Relaxed point defects in Ga5AsAlSb5 (P3m1)

Each is one defect in a periodic cell, named by the atoms that it adds and removes. Nearby atoms may have rearranged, and its site needn't be the most stable one. Unless it was free, the lattice is the bulk crystal's, which may come from another functional.

One As vacancy (Al7As6Ga35Sb35, charge +1), relaxed in r2SCAN+rVV10:
83
Lattice="8.5335 7.3902 0 10.6668 -3.6951 0 4.2667 0 -20.9021" pbc="T T T"
Ga 14.93 -3.238 -20.246
As 8.63 -0.068 -18.494
As 17.095 -0.083 -18.497
As 12.805 -0.024 -18.505
As 10.605 3.562 -18.477
As 14.962 3.55 -18.473
As 19.131 3.647 -18.495
Al 14.934 -1.397 -18.094
Al 17.062 2.33 -17.752
Al 10.745 -1.274 -17.748
Al 8.486 2.359 -17.732
Al 12.782 2.399 -17.726
Al 20.827 2.116 -17.591
Al 15.446 5.8 -17.597
Sb 14.936 -1.349 -15.326
Sb 10.672 -1.283 -15.086
Sb 8.532 2.413 -15.072
Sb 12.793 2.377 -15.079
Sb 17.061 2.404 -15.089
Sb 14.912 6.131 -15.058
Sb 10.682 6.122 -15.044
Ga 14.942 1.112 -14.256
Ga 12.843 -2.451 -14.198
Ga 6.368 1.245 -14.191
Ga 12.809 4.837 -14.172
Ga 17.08 4.884 -14.17
Ga 10.656 1.184 -14.148
Ga 19.187 1.191 -14.148
Sb 12.816 -2.481 -11.558
Sb 14.928 1.175 -11.595
Sb 6.376 1.213 -11.548
Sb 10.657 1.208 -11.519
Sb 8.526 4.905 -11.518
Sb 12.804 4.897 -11.534
Sb 17.058 4.916 -11.529
Ga 14.942 3.655 -10.655
Ga 19.214 3.702 -10.654
Ga 4.266 -0.016 -10.618
Ga 8.516 0.014 -10.619
Ga 12.803 -0.009 -10.636
Ga 17.057 -0.01 -10.626
Ga 10.667 3.691 -10.629
Sb 4.263 -0.003 -7.972
Sb 8.528 0.044 -7.964
Sb 12.798 0.01 -7.998
Sb 6.392 3.7 -7.98
Sb 10.663 3.705 -7.987
Sb 14.944 3.693 -8.002
Sb 19.2 3.719 -8.01
Ga 6.417 -1.217 -7.084
Ga 10.665 -1.198 -7.094
Ga 14.923 -1.215 -7.082
Ga 12.807 2.491 -7.1
Ga 17.089 2.486 -7.09
Ga 10.652 6.181 -7.083
Ga 8.535 2.53 -7.026
Sb 10.652 -1.185 -4.451
Sb 12.797 2.502 -4.463
Sb 6.42 -1.201 -4.434
Sb 4.237 2.484 -4.439
Sb 17.091 2.505 -4.438
Sb 8.534 2.586 -4.356
Sb 10.65 6.195 -4.43
Ga 6.404 1.294 -3.588
Ga 14.945 1.282 -3.605
Ga 12.807 4.983 -3.573
Ga 8.557 -2.424 -3.512
Ga 12.766 -2.421 -3.523
Ga 10.666 1.292 -3.55
Ga 8.539 5.083 -3.346
Sb 6.381 1.33 -0.956
Sb 14.947 1.292 -0.973
Sb 8.588 -2.418 -0.852
Sb 2.061 1.278 -0.856
Sb 10.655 1.291 -0.914
Sb 12.813 4.977 -0.935
Sb 8.539 5.242 -0.614
Ga 4.256 0.078 -0.074
Ga 8.485 0.078 -0.065
Ga 12.844 0.079 -0.059
Ga 14.957 3.748 -0.072
Ga 6.425 3.805 -0.042
Ga 10.658 3.783 -0.042

One Sb vacancy (Al7As7Ga35Sb34, charge -4, atomic moments summing to 0.6 μB), relaxed in r2SCAN+rVV10:
83
Lattice="8.5335 7.3902 0 10.6668 -3.6951 0 4.2667 0 -20.9021" pbc="T T T"
As 12.797 -0.007 -18.451
As 4.262 -0.008 -18.45
As 8.533 -0.003 -18.429
As 17.063 -0.005 -18.439
As 10.664 3.689 -18.443
As 14.931 3.686 -18.438
As 19.2 3.689 -18.43
Al 10.671 -1.229 -17.703
Al 14.93 -1.233 -17.714
Al 8.531 2.467 -17.705
Al 12.797 2.464 -17.709
Al 17.068 2.464 -17.708
Al 21.337 2.463 -17.702
Al 14.932 6.159 -17.713
Sb 10.688 -1.24 -15.032
Sb 14.937 -1.25 -15.049
Sb 8.523 2.459 -15.036
Sb 12.803 2.473 -15.04
Sb 17.07 2.461 -15.041
Sb 10.689 6.159 -15.035
Sb 14.937 6.156 -15.047
Ga 6.399 1.233 -14.062
Ga 10.67 1.244 -14.114
Ga 14.935 1.231 -14.114
Ga 19.219 1.245 -14.106
Ga 17.079 4.943 -14.102
Ga 12.822 -2.459 -14.041
Ga 12.821 4.943 -14.046
Sb 10.669 1.239 -11.481
Sb 14.929 1.199 -11.483
Sb 8.548 4.927 -11.475
Sb 17.074 4.927 -11.468
Sb 12.955 -2.557 -11.404
Sb 6.267 1.153 -11.433
Sb 12.83 5.081 -11.409
Ga 12.782 -0.056 -10.581
Ga 8.495 0.058 -10.6
Ga 6.426 3.653 -10.591
Ga 10.737 3.729 -10.581
Ga 14.906 3.688 -10.586
Ga 19.252 3.739 -10.578
Ga 4.317 0.028 -9.766
Sb 8.338 -0.016 -7.964
Sb 6.232 3.602 -7.955
Sb 12.875 -0.097 -7.942
Sb 19.389 3.627 -7.937
Sb 14.955 3.823 -7.948
Sb 10.719 3.852 -7.941
Ga 5.676 -0.898 -7.429
Ga 4.19 1.671 -7.42
Ga 11.413 6.557 -7.332
Ga 10.591 -1.222 -7.205
Ga 12.831 2.442 -7.204
Ga 17.099 2.45 -7.169
Ga 8.53 2.52 -7.199
Sb 6.347 -1.213 -4.648
Sb 4.236 2.428 -4.642
Sb 10.692 6.171 -4.606
Sb 10.652 -1.247 -4.511
Sb 8.496 2.461 -4.506
Sb 12.795 2.485 -4.508
Sb 17.058 2.452 -4.49
Ga 8.469 -2.425 -3.653
Ga 2.154 1.223 -3.606
Ga 6.335 1.22 -3.627
Ga 10.656 1.245 -3.632
Ga 14.912 1.181 -3.642
Ga 8.577 4.955 -3.635
Ga 12.801 4.986 -3.597
Sb 8.519 -2.46 -0.968
Sb 6.383 1.234 -0.956
Sb 10.662 1.237 -0.956
Sb 14.931 1.23 -0.959
Sb 8.538 4.929 -0.959
Sb 2.126 1.237 -0.94
Sb 12.802 4.927 -0.932
Ga 10.66 -3.68 -0.031
Ga 4.264 0.016 -0.006
Ga 8.526 0.017 -0.032
Ga 12.802 0.02 -0.018
Ga 6.405 3.712 -0.025
Ga 10.671 3.712 -0.016
Ga 14.939 3.707 -0.011

One interstitial Sb atom (Al7As7Ga35Sb36, charge -2, atomic moments summing to 0.5 μB), loosely relaxed in r2SCAN+rVV10:
85
Lattice="8.5335 7.3902 0 10.6668 -3.6951 0 4.2667 0 -20.9021" pbc="T T T"
Ga 14.832 3.715 -20.82
Ga 19.324 3.697 -20.812
As 12.764 -0.16 -18.485
As 4.506 0.055 -18.496
As 16.908 0.29 -18.498
As 10.619 3.745 -18.466
As 19.627 3.456 -18.41
As 14.414 3.576 -18.406
As 17.17 5.021 -18.445
Sb 8.66 0.52 -18.329
Al 14.973 -1.199 -17.814
Al 12.477 2.249 -17.802
Al 16.749 2.717 -17.774
Al 11.041 6.121 -17.816
Al 15.024 6.06 -17.781
Al 10.788 -1.513 -17.748
Al 8.364 3.054 -17.706
Sb 10.689 -1.22 -15.092
Sb 14.937 -1.187 -15.13
Sb 12.76 2.48 -15.124
Sb 17.056 2.52 -15.118
Sb 8.518 2.595 -15.069
Sb 10.734 6.199 -15.123
Sb 14.949 6.189 -15.106
Ga 12.828 -2.418 -14.187
Ga 6.406 1.29 -14.231
Ga 10.644 1.276 -14.212
Ga 14.929 1.294 -14.227
Ga 19.226 1.36 -14.186
Ga 12.828 4.961 -14.188
Ga 17.08 4.978 -14.191
Sb 6.39 1.281 -11.58
Sb 10.637 1.273 -11.563
Sb 14.922 1.285 -11.58
Sb 12.812 4.96 -11.553
Sb 12.817 -2.421 -11.547
Sb 8.544 5.017 -11.548
Sb 17.067 4.979 -11.546
Ga 12.796 0.07 -10.672
Ga 17.072 0.071 -10.692
Ga 10.67 3.757 -10.662
Ga 4.279 0.049 -10.644
Ga 8.512 0.063 -10.645
Ga 14.946 3.751 -10.641
Ga 19.211 3.784 -10.626
Sb 4.274 0.043 -8.006
Sb 8.515 0.049 -8.011
Sb 12.798 0.066 -8.028
Sb 14.933 3.744 -8.006
Sb 6.395 3.753 -8.048
Sb 10.671 3.753 -8.021
Sb 19.205 3.753 -7.99
Ga 6.399 -1.178 -7.07
Ga 14.936 -1.164 -7.13
Ga 10.668 -1.149 -7.123
Ga 8.534 2.535 -7.141
Ga 12.8 2.535 -7.088
Ga 17.069 2.525 -7.109
Ga 10.679 6.221 -7.079
Sb 10.658 -1.159 -4.498
Sb 4.27 2.512 -4.497
Sb 8.535 2.533 -4.512
Sb 17.06 2.516 -4.482
Sb 12.796 2.563 -4.452
Sb 6.356 -1.203 -4.434
Sb 10.71 6.19 -4.437
Ga 8.535 -2.387 -3.597
Ga 12.791 -2.392 -3.606
Ga 6.426 1.298 -3.603
Ga 10.667 1.316 -3.588
Ga 14.92 1.292 -3.595
Ga 8.537 5.007 -3.586
Ga 12.804 4.983 -3.326
Sb 8.561 -2.44 -0.971
Sb 2.136 1.315 -0.983
Sb 6.417 1.284 -0.98
Sb 10.625 1.288 -0.957
Sb 14.919 1.28 -0.966
Sb 8.509 4.976 -0.956
Sb 12.813 4.955 -0.619
Ga 10.711 -3.633 -0.051
Ga 12.773 0.095 -0.053
Ga 8.519 0.018 -0.045
Ga 4.271 0.159 -0.009
Ga 6.376 3.748 -0.037

One interstitial Al atom (Al8As7Ga35Sb35, charge +3), loosely relaxed in r2SCAN+rVV10:
85
Lattice="8.5335 7.3902 0 10.6668 -3.6951 0 4.2667 0 -20.9021" pbc="T T T"
As 8.538 -0.001 -18.47
As 12.769 0.005 -18.478
As 17.071 0.002 -18.469
As 10.658 3.667 -18.467
As 14.925 3.662 -18.471
As 19.176 3.694 -18.468
As 4.253 -0.013 -18.425
Al 10.657 -1.235 -17.789
Al 14.915 -1.128 -17.799
Al 21.244 2.411 -17.792
Al 8.522 2.464 -17.793
Al 12.793 2.46 -17.785
Al 17.061 2.465 -17.796
Al 15.01 6.099 -17.798
Al 4.291 0.002 -15.917
Sb 10.679 -1.194 -15.12
Sb 14.922 -1.121 -15.062
Sb 8.549 2.433 -15.124
Sb 12.768 2.436 -15.114
Sb 17.074 2.474 -15.117
Sb 10.604 6.119 -15.062
Sb 15.019 6.074 -15.06
Ga 12.765 -2.405 -14.103
Ga 10.662 1.24 -14.111
Ga 6.427 1.258 -14.116
Ga 14.933 1.432 -14.051
Ga 12.811 4.865 -14.108
Ga 19.051 1.129 -14.048
Ga 17.254 4.866 -14.046
Sb 12.805 -2.484 -11.482
Sb 6.382 1.215 -11.495
Sb 10.658 1.228 -11.502
Sb 14.923 1.217 -11.459
Sb 8.538 4.923 -11.456
Sb 12.791 4.925 -11.486
Sb 17.059 4.928 -11.452
Ga 4.268 -0.001 -10.574
Ga 8.534 0.026 -10.593
Ga 12.776 -0.003 -10.595
Ga 17.066 -0.007 -10.59
Ga 10.677 3.688 -10.579
Ga 14.922 3.698 -10.588
Ga 19.202 3.711 -10.574
Sb 4.264 -0.013 -7.953
Sb 8.527 -0.002 -7.968
Sb 12.798 -0.007 -7.969
Sb 6.396 3.68 -7.964
Sb 10.665 3.686 -7.955
Sb 14.928 3.692 -7.964
Sb 19.2 3.693 -7.949
Ga 6.408 -1.226 -7.076
Ga 10.667 -1.216 -7.078
Ga 14.928 -1.232 -7.079
Ga 8.535 2.467 -7.077
Ga 12.803 2.467 -7.081
Ga 17.066 2.465 -7.086
Ga 10.666 6.16 -7.072
Sb 6.4 -1.239 -4.442
Sb 10.663 -1.228 -4.443
Sb 4.271 2.463 -4.447
Sb 8.53 2.46 -4.444
Sb 12.798 2.457 -4.449
Sb 17.063 2.461 -4.449
Sb 10.667 6.149 -4.439
Ga 8.542 -2.457 -3.562
Ga 12.803 -2.455 -3.585
Ga 6.403 1.236 -3.566
Ga 10.67 1.248 -3.569
Ga 14.934 1.243 -3.57
Ga 8.531 4.938 -3.57
Ga 12.806 4.929 -3.568
Sb 8.508 -2.444 -0.912
Sb 6.399 1.234 -0.927
Sb 10.672 1.239 -0.935
Sb 14.934 1.229 -0.932
Sb 2.169 1.253 -0.934
Sb 8.532 4.896 -0.919
Sb 12.808 4.924 -0.932
Ga 10.683 -3.677 -0.196
Ga 4.283 0 -0.042
Ga 8.543 0.038 -0.047
Ga 12.801 0.029 -0.04
Ga 6.39 3.703 -0.035
Ga 10.689 3.707 -0.041
Ga 14.931 3.693 -0.038

Sb in place of one Ga atom (Al7As7Ga34Sb36, charge +1, atomic moments summing to 0.5 μB), relaxed in r2SCAN+rVV10:
84
Lattice="8.5335 7.3902 0 10.6668 -3.6951 0 4.2667 0 -20.9021" pbc="T T T"
Ga 14.923 -3.69 -20.88
Ga 8.533 0.006 -20.893
Ga 12.821 0.003 -20.883
Ga 17.066 0.016 -20.893
Ga 10.676 3.711 -20.894
Ga 14.938 3.709 -20.892
Ga 19.202 3.727 -20.883
As 4.261 -0.012 -18.423
As 8.53 -0.011 -18.434
As 12.803 -0.014 -18.428
As 17.061 -0.007 -18.434
As 10.664 3.687 -18.434
As 14.93 3.684 -18.433
As 19.197 3.694 -18.427
Al 8.529 2.462 -17.758
Al 12.798 2.458 -17.755
Al 10.666 -1.23 -17.741
Al 14.934 -1.236 -17.739
Al 17.066 2.463 -17.749
Al 21.329 2.462 -17.745
Al 14.932 6.154 -17.748
Sb 10.662 -1.237 -15.076
Sb 14.93 -1.238 -15.072
Sb 12.798 2.449 -15.092
Sb 8.526 2.461 -15.094
Sb 17.065 2.458 -15.084
Sb 14.933 6.148 -15.082
Sb 10.672 6.154 -15.083
Ga 12.798 -2.459 -14.184
Ga 6.403 1.235 -14.193
Ga 10.66 1.245 -14.197
Ga 14.937 1.242 -14.19
Ga 19.208 1.242 -14.199
Ga 12.804 4.919 -14.199
Ga 17.068 4.93 -14.184
Sb 6.406 1.214 -11.555
Sb 10.643 1.239 -11.563
Sb 14.927 1.242 -11.553
Sb 8.542 4.927 -11.564
Sb 12.793 4.894 -11.565
Sb 12.784 -2.478 -11.545
Sb 17.063 4.92 -11.546
Ga 4.267 -0.012 -10.717
Ga 12.789 0.015 -10.72
Ga 17.069 0.007 -10.719
Ga 8.538 -0.001 -10.646
Ga 10.663 3.704 -10.64
Ga 14.936 3.711 -10.641
Ga 19.19 3.697 -10.642
Sb 4.274 -0.232 -8.09
Sb 12.616 0.139 -8.093
Sb 6.581 3.775 -8.084
Sb 8.514 -0.016 -8.007
Sb 10.647 3.706 -7.998
Sb 14.955 3.672 -8.001
Sb 19.199 3.708 -8.002
Ga 6.443 -1.265 -7.059
Ga 10.629 -1.232 -7.072
Sb 14.919 -1.224 -7.069
Ga 8.575 2.422 -7.057
Ga 17.08 2.498 -7.054
Ga 12.799 2.551 -7.07
Ga 10.619 6.158 -7.059
Sb 6.393 -1.247 -4.433
Sb 10.661 -1.231 -4.441
Sb 8.532 2.458 -4.43
Sb 12.788 2.459 -4.44
Sb 17.07 2.459 -4.428
Sb 10.666 6.15 -4.431
Sb 4.274 2.466 -4.163
Ga 8.536 -2.453 -3.533
Ga 12.75 -2.484 -3.488
Ga 6.459 1.201 -3.478
Ga 10.667 1.239 -3.529
Ga 14.932 1.31 -3.482
Ga 8.536 4.933 -3.529
Ga 12.8 4.928 -3.53
Sb 8.533 -2.464 -0.9
Sb 2.117 1.226 -0.867
Sb 6.412 1.221 -0.858
Sb 10.668 1.236 -0.9
Sb 14.933 1.25 -0.861
Sb 8.536 4.926 -0.899
Sb 12.796 4.926 -0.901

Ga in place of one As atom (Al7As6Ga36Sb35, charge -2), relaxed in r2SCAN+rVV10:
84
Lattice="8.5335 7.3902 0 10.6668 -3.6951 0 4.2667 0 -20.9021" pbc="T T T"
Ga 8.52 0.022 -20.892
Ga 12.794 -0.006 -20.889
Ga 17.082 -0.015 -20.884
Ga 10.685 3.711 -20.888
Ga 14.911 3.701 -20.885
Ga 19.208 3.728 -20.889
Ga 4.261 0.012 -20.749
Ga 4.259 -0.019 -18.35
As 8.558 -0.039 -18.427
As 12.816 0.022 -18.424
As 17.083 0.007 -18.419
As 10.625 3.676 -18.423
As 14.932 3.659 -18.421
As 19.164 3.697 -18.423
Al 14.946 -1.276 -17.798
Al 10.693 -1.221 -17.77
Al 8.53 2.432 -17.773
Al 12.774 2.476 -17.772
Al 17.061 2.461 -17.77
Al 21.349 2.495 -17.803
Al 14.901 6.171 -17.803
Sb 10.667 -1.244 -15.084
Sb 14.93 -1.201 -15.097
Sb 8.52 2.452 -15.084
Sb 12.802 2.464 -15.085
Sb 17.066 2.454 -15.078
Sb 10.633 6.135 -15.103
Sb 14.966 6.136 -15.1
Ga 12.818 -2.468 -14.208
Ga 6.38 1.227 -14.2
Ga 10.668 1.24 -14.192
Ga 14.935 1.243 -14.151
Ga 19.202 1.233 -14.156
Ga 17.073 4.927 -14.156
Ga 12.802 4.957 -14.212
Sb 12.795 -2.47 -11.558
Sb 6.393 1.222 -11.551
Sb 12.797 4.925 -11.559
Sb 10.661 1.227 -11.544
Sb 14.927 1.237 -11.513
Sb 8.525 4.915 -11.519
Sb 17.076 4.91 -11.517
Ga 4.261 0.009 -10.643
Ga 8.532 0.004 -10.64
Ga 12.795 0.002 -10.635
Ga 17.066 0 -10.628
Ga 10.675 3.704 -10.635
Ga 14.929 3.714 -10.623
Ga 19.214 3.699 -10.617
Sb 4.253 0.001 -8.002
Sb 8.527 -0.012 -7.999
Sb 12.798 -0.006 -7.991
Sb 6.4 3.685 -7.991
Sb 10.664 3.688 -7.991
Sb 14.929 3.698 -7.982
Sb 19.207 3.69 -7.977
Ga 6.387 -1.212 -7.086
Ga 10.668 -1.219 -7.075
Ga 14.94 -1.221 -7.081
Ga 8.537 2.458 -7.084
Ga 12.801 2.47 -7.078
Ga 17.069 2.47 -7.08
Ga 10.674 6.161 -7.067
Sb 6.382 -1.229 -4.456
Sb 8.542 2.443 -4.451
Sb 10.663 -1.252 -4.44
Sb 4.267 2.467 -4.45
Sb 12.793 2.455 -4.438
Sb 17.067 2.463 -4.444
Sb 10.659 6.152 -4.434
Ga 8.51 -2.446 -3.531
Ga 12.818 -2.449 -3.525
Ga 6.402 1.243 -3.535
Ga 10.672 1.22 -3.523
Ga 14.939 1.247 -3.527
Ga 8.531 4.914 -3.531
Ga 12.796 4.933 -3.527
Sb 8.555 -2.479 -0.912
Sb 2.099 1.208 -0.909
Sb 6.395 1.233 -0.902
Sb 10.669 1.219 -0.888
Sb 14.933 1.236 -0.892
Sb 12.787 4.922 -0.893
Sb 8.532 4.955 -0.911

Ga in place of one As atom (Al7As6Ga36Sb35, charge -1, atomic moments summing to 0.5 μB), loosely relaxed in r2SCAN+rVV10:
84
Lattice="8.5335 7.3902 0 10.6668 -3.6951 0 4.2667 0 -20.9021" pbc="T T T"
Ga 12.814 0.008 -20.882
Ga 17.096 0.004 -20.887
Ga 10.687 3.711 -20.882
Ga 14.944 3.679 -20.896
Ga 19.225 3.705 -20.872
Ga 4.4 -0.007 -20.783
As 8.526 -0.033 -18.447
As 12.776 0.04 -18.423
As 17.062 0.006 -18.428
As 14.917 3.645 -18.435
As 10.607 3.668 -18.421
As 19.15 3.69 -18.415
Ga 4.169 0.012 -18.345
Al 14.887 6.136 -17.874
Al 10.664 -1.228 -17.762
Al 14.905 -1.23 -17.802
Al 8.503 2.431 -17.764
Al 12.753 2.48 -17.757
Al 17.049 2.454 -17.758
Al 21.302 2.454 -17.745
Sb 14.91 6.158 -15.154
Sb 10.65 -1.237 -15.083
Sb 14.912 -1.207 -15.101
Sb 17.044 2.449 -15.077
Sb 8.508 2.451 -15.081
Sb 12.788 2.467 -15.078
Sb 10.607 6.13 -15.061
Ga 12.801 -2.466 -14.194
Ga 6.367 1.232 -14.201
Ga 10.656 1.243 -14.184
Ga 17.043 4.932 -14.194
Ga 12.789 4.954 -14.196
Ga 14.915 1.244 -14.146
Ga 19.171 1.223 -14.135
Sb 6.382 1.22 -11.554
Sb 12.794 -2.467 -11.548
Sb 10.65 1.227 -11.541
Sb 14.92 1.234 -11.512
Sb 8.516 4.912 -11.507
Sb 12.795 4.924 -11.549
Sb 17.059 4.92 -11.548
Ga 4.26 0.002 -10.632
Ga 8.521 0.005 -10.643
Ga 12.787 0.005 -10.632
Ga 17.055 -0.003 -10.625
Ga 10.671 3.703 -10.635
Ga 14.932 3.713 -10.624
Ga 19.204 3.704 -10.635
Sb 4.269 -0.002 -7.987
Sb 8.53 -0.008 -8
Sb 12.799 -0.006 -7.989
Sb 6.403 3.688 -7.987
Sb 10.671 3.685 -7.992
Sb 14.937 3.698 -7.983
Sb 19.204 3.695 -7.992
Ga 6.409 -1.22 -7.068
Ga 10.668 -1.22 -7.082
Ga 14.943 -1.219 -7.086
Ga 8.541 2.464 -7.085
Ga 12.81 2.47 -7.083
Ga 17.076 2.474 -7.08
Ga 10.677 6.162 -7.084
Sb 4.286 2.468 -4.454
Sb 6.418 -1.24 -4.424
Sb 10.669 -1.244 -4.443
Sb 8.553 2.453 -4.447
Sb 12.81 2.457 -4.445
Sb 17.083 2.47 -4.437
Sb 10.677 6.152 -4.447
Ga 12.83 -2.448 -3.562
Ga 8.558 -2.459 -3.473
Ga 6.42 1.243 -3.54
Ga 10.686 1.23 -3.536
Ga 14.955 1.249 -3.538
Ga 8.549 4.927 -3.531
Ga 12.816 4.93 -3.534
Sb 2.166 1.239 -0.939
Sb 6.423 1.237 -0.911
Sb 10.685 1.212 -0.906
Sb 14.949 1.234 -0.904
Sb 8.554 4.929 -0.897
Sb 12.815 4.92 -0.9
Sb 8.593 -2.489 -0.826
Ga 4.293 0.017 -0.006

Al in place of one As atom (Al8As6Ga35Sb35, charge -2), relaxed in r2SCAN+rVV10:
84
Lattice="8.5335 7.3902 0 10.6668 -3.6951 0 4.2667 0 -20.9021" pbc="T T T"
Ga 8.522 0.018 -20.894
Ga 12.795 -0.002 -20.892
Ga 17.085 -0.016 -20.887
Ga 10.681 3.71 -20.89
Ga 14.912 3.699 -20.887
Ga 19.208 3.729 -20.891
Ga 4.261 0.012 -20.781
Al 4.259 -0.016 -18.351
As 8.578 -0.044 -18.429
As 12.811 0.043 -18.427
As 17.1 0.018 -18.422
As 14.935 3.641 -18.424
As 10.611 3.663 -18.424
As 19.147 3.703 -18.425
Al 10.704 -1.219 -17.766
Al 14.948 -1.209 -17.791
Al 8.528 2.42 -17.769
Al 12.766 2.485 -17.768
Al 17.061 2.46 -17.766
Al 21.292 2.464 -17.797
Al 14.955 6.134 -17.795
Sb 10.666 -1.244 -15.081
Sb 14.931 -1.192 -15.09
Sb 8.52 2.452 -15.081
Sb 12.803 2.462 -15.081
Sb 17.065 2.453 -15.073
Sb 10.623 6.13 -15.096
Sb 14.976 6.128 -15.092
Ga 12.818 -2.468 -14.212
Ga 6.38 1.225 -14.202
Ga 10.668 1.239 -14.191
Ga 12.802 4.957 -14.216
Ga 14.935 1.247 -14.137
Ga 19.196 1.231 -14.142
Ga 17.079 4.922 -14.14
Sb 12.794 -2.47 -11.561
Sb 6.391 1.221 -11.552
Sb 12.797 4.929 -11.562
Sb 10.66 1.227 -11.544
Sb 14.927 1.24 -11.503
Sb 8.523 4.913 -11.508
Sb 17.08 4.908 -11.505
Ga 4.258 0.01 -10.644
Ga 8.531 0.006 -10.641
Ga 12.794 0.001 -10.635
Ga 17.063 -0.003 -10.624
Ga 10.678 3.704 -10.636
Ga 14.927 3.717 -10.62
Ga 19.218 3.698 -10.611
Sb 4.253 0.002 -8.004
Sb 8.527 -0.012 -8.001
Sb 12.798 -0.006 -7.992
Sb 6.401 3.685 -7.99
Sb 10.665 3.688 -7.992
Sb 14.928 3.698 -7.98
Sb 19.208 3.69 -7.973
Ga 6.386 -1.211 -7.089
Ga 10.668 -1.218 -7.075
Ga 14.94 -1.22 -7.085
Ga 8.538 2.457 -7.087
Ga 12.8 2.47 -7.079
Ga 17.069 2.47 -7.081
Ga 10.675 6.161 -7.066
Sb 6.379 -1.227 -4.461
Sb 8.542 2.441 -4.456
Sb 4.27 2.47 -4.455
Sb 10.663 -1.253 -4.441
Sb 12.793 2.455 -4.44
Sb 17.067 2.464 -4.445
Sb 10.659 6.153 -4.435
Ga 8.506 -2.442 -3.536
Ga 12.823 -2.447 -3.53
Ga 6.403 1.244 -3.538
Ga 10.672 1.219 -3.526
Ga 14.94 1.249 -3.531
Ga 8.531 4.91 -3.535
Ga 12.795 4.934 -3.53
Sb 8.552 -2.474 -0.919
Sb 2.104 1.207 -0.916
Sb 6.394 1.233 -0.905
Sb 10.672 1.217 -0.892
Sb 14.933 1.238 -0.895
Sb 8.531 4.949 -0.917
Sb 12.786 4.92 -0.897
